Relaxed structures: Fm-3m TiN(100) on P6/mmm VB2(10-12)

2 cells of TiN(100) on 1 of VB2(10-12), with [011] along [1-210]; the film is strained by −0.1% and −0.2% in the plane and +0.3% along its normal. The learned potential PET-MAD placed the film on the substrate, for up to three pairs of terminations. DFT then relaxed up to 6 Å on each side of the interface, with the rest of the substrate held and the rest of the film rigid, and the same atoms of each slab alone.

The interface (16 B, 12 N, 12 Ti and 8 V atoms), relaxed in r2SCAN+rVV10:
48
Lattice="2.9856 0 0 0 5.9825 0 0 0 35.84" pbc="T T F"
B 0.001 3.698 6.827
B 1.493 4.518 7.047
V 1.492 2.404 7.631
B 1.493 0.082 7.794
B 2.985 0.807 8.261
V 0.001 4.554 8.865
B 0 2.274 9.263
B 1.493 3.039 9.698
V 1.493 0.786 10.12
B 1.492 4.54 10.553
B 0 5.282 10.979
V 0 3.025 11.411
B 0 0.787 11.843
B 1.493 1.527 12.276
V 1.493 5.266 12.702
B 1.493 3.018 13.146
B 0 3.756 13.582
V 0 1.51 13.988
B 0 5.237 14.462
B 1.493 0.01 14.888
V 1.493 3.726 15.255
B 1.493 1.568 15.827
B 0 2.3 16.15
V 0 0.11 16.479
Ti 1.493 1.75 18.243
N 0 0.167 18.447
N 0 3.183 18.55
Ti 1.493 4.607 18.467
Ti 0.001 0.201 20.489
N 1.493 1.682 20.513
N 1.493 4.686 20.529
Ti 0.001 3.179 20.581
Ti 1.493 4.682 22.646
N 0.001 0.2 22.651
Ti 1.493 1.693 22.672
N 0.001 3.179 22.686
Ti 0 0.195 24.79
N 1.495 1.69 24.76
Ti 0 3.186 24.79
N 1.495 4.681 24.76
N 0.002 0.194 26.891
Ti 1.493 1.689 26.871
N 0.002 3.185 26.891
Ti 1.493 4.68 26.871
Ti 0.002 0.193 28.874
Ti 0.002 3.184 28.874
N 1.496 1.69 29.058
N 1.496 4.682 29.058

The strained slab of Fm-3m TiN(100) alone (12 N and 12 Ti atoms), relaxed in r2SCAN+rVV10:
24
Lattice="2.9856 0 0 0 5.9825 0 0 0 24" pbc="T T F"
N 0.002 0.217 6.671
N 0.002 3.208 6.67
Ti 1.494 1.713 6.844
Ti 1.494 4.704 6.844
N 1.494 1.713 8.82
N 1.494 4.704 8.819
Ti 0.002 0.217 8.855
Ti 0.002 3.209 8.855
Ti 1.495 1.713 10.909
Ti 1.495 4.704 10.909
N 0.002 0.217 10.97
N 0.002 3.209 10.97
N 1.496 1.713 13.044
N 1.496 4.704 13.044
Ti 0.001 0.218 13.074
Ti 0.001 3.209 13.074
N 0.003 0.217 15.175
Ti 1.494 1.712 15.155
N 0.003 3.208 15.175
Ti 1.494 4.703 15.155
Ti 0.004 0.216 17.158
Ti 0.004 3.207 17.158
N 1.498 1.714 17.342
N 1.498 4.705 17.342
